Relaxed structures: In0.4375Ga0.5625As0.375Sb0.625/In0.0625Al0.9375As0.9375Sb0.0625 on In0.625Al0.375As(001)

Each layer is strained to the substrate's lattice, and an alloy is one quasirandom cell.

Bulk In0.0625Al0.9375As0.9375Sb0.0625, strained in its (001) plane (In0.0625Al0.9375As0.9375Sb0.0625), relaxed in r2SCAN+rVV10:
{"group": "Pm", "cell": {"a": 8.383, "b": 8.383, "c": 11.016, "beta": 90.0}, "sites": [["Al", "1a", 0.5, 0, 0.0618], ["Al", "1a", 0.5117, 0, 0.5692], ["Al", "1a", 0.9881, 0, 0.5698], ["Al", "1b", 0.5011, 0.5, 0.5631], ["Al", "1b", 0.5019, 0.5, 0.0599], ["Al", "1b", 0.998, 0.5, 0.06], ["Al", "1b", 0.9989, 0.5, 0.5636], ["Al", "2c", 0.2518, 0.2517, 0.8107], ["Al", "2c", 0.2519, 0.2639, 0.3074], ["Al", "2c", 0.7482, 0.2529, 0.3143], ["Al", "2c", 0.7482, 0.2536, 0.8128], ["As", "1a", 0.2616, 0, 0.9298], ["As", "1a", 0.7386, 0, 0.9301], ["As", "1a", 0.75, 0, 0.4366], ["As", "1b", 0.25, 0.5, 0.937], ["As", "1b", 0.2513, 0.5, 0.4408], ["As", "1b", 0.7487, 0.5, 0.4398], ["As", "1b", 0.7499, 0.5, 0.9372], ["As", "2c", 0.5021, 0.2522, 0.1849], ["As", "2c", 0.5021, 0.2532, 0.688], ["As", "2c", 0.9979, 0.2639, 0.1924], ["As", "2c", 0.9979, 0.2518, 0.6904], ["In", "1a", 0.0003, 0, 0.0625], ["Sb", "1a", 0.2497, 0, 0.4372]]}

A superlattice of the two layers (22 Al, 29 As, 14 Ga, 12 In and 19 Sb atoms), relaxed in r2SCAN:
96
Lattice="8.3835 0 0 0 8.3835 0 0 0 35.4747" pbc="T T T"
Ga 4.123 4.208 0.685
Ga 0.04 4.305 0.702
Ga 0.12 8.278 0.785
In 4.094 8.37 0.772
Sb 6.274 4.226 2.143
Sb 2.077 4.221 2.335
Sb 6.403 8.351 2.287
As 1.995 8.341 2.376
Ga 2.031 1.993 3.776
In 6.367 2.153 3.936
Ga 2.054 6.378 3.873
In 6.325 6.231 4.009
Sb 4.06 2.049 5.399
Sb 4.063 6.345 5.514
Sb 0.162 2.144 5.604
Sb 0.132 6.231 5.662
Ga 0.198 4.165 7.247
In 4.046 4.158 7.157
In 4.147 0.05 7.296
In 0.035 0.022 7.376
Sb 6.375 4.098 8.677
As 6.248 0.105 8.842
As 2.054 4.181 8.838
As 2.129 -0.001 8.942
Ga 2.148 2.115 10.224
Ga 2.141 6.256 10.222
Ga 6.229 2.047 10.318
In 6.234 6.34 10.318
As 4.143 2.159 11.651
As 4.047 6.211 11.734
Sb 0.049 2.06 11.799
Sb 0.137 6.322 11.889
Ga 4.104 4.165 13.086
In 4.046 0.016 13.219
Ga 0.049 4.163 13.329
Ga 0.189 0.03 13.453
Sb 6.2 4.182 14.633
Sb 6.342 0.007 14.766
Sb 2.154 4.16 14.864
As 2.085 0.023 15.005
Ga 2.139 2.035 16.437
In 6.262 6.24 16.444
Ga 2.115 6.342 16.372
In 6.24 2.141 16.472
Sb 0.104 6.188 18.034
Sb 0.095 2.198 18.052
Sb 4.08 6.305 18.091
Sb 4.09 2.075 18.177
Al 0.049 4.198 19.738
Al 4.137 4.228 19.686
Al 4.155 8.342 19.727
In 0.01 8.38 19.693
As 6.261 4.219 21.02
As 2.118 4.217 21.125
As 6.177 8.354 21.126
As 2.187 8.357 21.185
Al 2.21 2.104 22.433
Al 6.167 2.114 22.376
Al 2.113 6.279 22.522
Al 6.263 6.268 22.473
Sb 8.366 2.096 23.823
As 8.369 6.285 23.833
As 4.203 2.107 23.863
As 4.201 6.276 23.861
Al 4.195 4.2 25.206
Al 4.198 8.375 25.207
Al 8.377 4.287 25.278
Al 8.375 8.286 25.279
As 2.123 4.208 26.57
As 6.258 4.208 26.575
As 2.113 8.368 26.588
As 6.269 8.368 26.595
Al 2.113 2.109 27.911
Al 6.271 2.108 27.906
Al 2.128 6.276 27.934
Al 6.256 6.277 27.929
As 8.378 2.186 29.2
As 8.378 6.202 29.205
As 4.198 2.097 29.292
As 4.199 6.288 29.296
Al 4.207 4.206 30.639
Al 8.373 4.192 30.627
Al 4.2 8.37 30.638
In 8.373 0.006 30.67
As 2.097 4.21 31.95
As 6.292 4.205 32.016
As 2.215 8.37 32.071
As 6.166 8.372 32.114
Al 2.198 2.131 33.296
Al 6.185 2.117 33.38
Al 2.111 6.258 33.367
Al 6.279 6.271 33.437
As 4.158 6.202 34.731
As 0.043 6.31 34.746
Sb 0.042 2.08 34.787
As 4.152 2.186 34.756
